Relaxed surfaces of SrRuO3 (Pnma)

Miller indices refer to the conventional cell with roughly a = 5.5 Å, b = 7.9 Å, c = 5.6 Å. A slab's termination, or an adsorbate's site, needn't be the most stable one. Unless it was free, the lattice is the bulk crystal's, which may come from another functional.

A (010) slab (12 O, 4 Ru and 4 Sr atoms, net moment 6.4 μB), relaxed in RPBE with the first 10 atoms held:
20
Lattice="5.6466 0 0 0 5.6564 0 0 0 21.6441" pbc="T T F"
O 2.791 3.052 6.454
O 5.615 5.433 6.454
Sr 0.163 2.887 6.656
Sr 2.987 5.597 6.656
O 1.595 1.229 8.201
O 4.418 1.599 8.201
Ru 0 0 8.449
Ru 2.823 2.828 8.449
O 1.228 4.058 8.696
O 4.052 4.427 8.696
O 0.051 0.409 10.458
O 2.874 2.419 10.458
Sr 5.547 2.888 10.611
Sr 2.723 5.596 10.611
O 1.352 4.225 12.255
O 4.175 4.26 12.255
Ru 5.578 0.079 12.395
Ru 2.755 2.749 12.395
O 1.36 1.416 12.728
O 4.183 1.412 12.728

A (010) slab with O added as an adsorbate (13 O, 4 Ru and 4 Sr atoms, net moment 4.5 μB), relaxed in RPBE with the first 10 atoms held:
21
Lattice="5.6466 0 0 0 5.6564 0 0 0 21.6441" pbc="T T F"
O 2.791 3.052 6.454
O 5.615 5.433 6.454
Sr 0.163 2.887 6.656
Sr 2.987 5.597 6.656
O 1.595 1.229 8.201
O 4.418 1.599 8.201
Ru 0 0 8.449
Ru 2.823 2.828 8.449
O 1.228 4.058 8.696
O 4.052 4.427 8.696
O 0.03 0.419 10.435
O 2.825 2.585 10.398
Sr 2.755 0.023 10.609
Sr 5.564 2.896 10.615
O 1.349 4.283 12.178
O 4.221 4.329 12.177
Ru 5.603 0.074 12.36
O 1.388 1.445 12.569
O 4.207 1.458 12.559
Ru 2.764 2.821 12.633
O 2.791 3.164 14.313

A (010) slab with Cl added as an adsorbate (1 Cl, 12 O, 4 Ru and 4 Sr atoms, net moment 7.3 μB), relaxed in RPBE with the first 10 atoms held:
21
Lattice="5.6466 0 0 0 5.6564 0 0 0 21.6441" pbc="T T F"
O 1.343 1.408 6.451
O 4.167 1.42 6.451
Ru 5.545 0.068 6.775
Ru 2.721 2.761 6.775
O 1.331 4.213 6.934
O 4.154 4.271 6.934
O 0.042 0.34 8.696
O 2.865 2.488 8.696
Sr 5.491 2.851 8.696
Sr 2.668 5.633 8.696
O 4.046 4.426 10.368
O 1.206 4.026 10.462
Ru 2.835 2.862 10.753
Ru 5.618 5.617 10.757
O 1.64 1.18 11.01
O 4.47 1.637 10.974
O 2.854 3.177 12.609
O 5.509 5.303 12.61
Sr 2.931 0.056 12.84
Sr 0.225 2.765 12.793
Cl 1.461 1.312 14.967
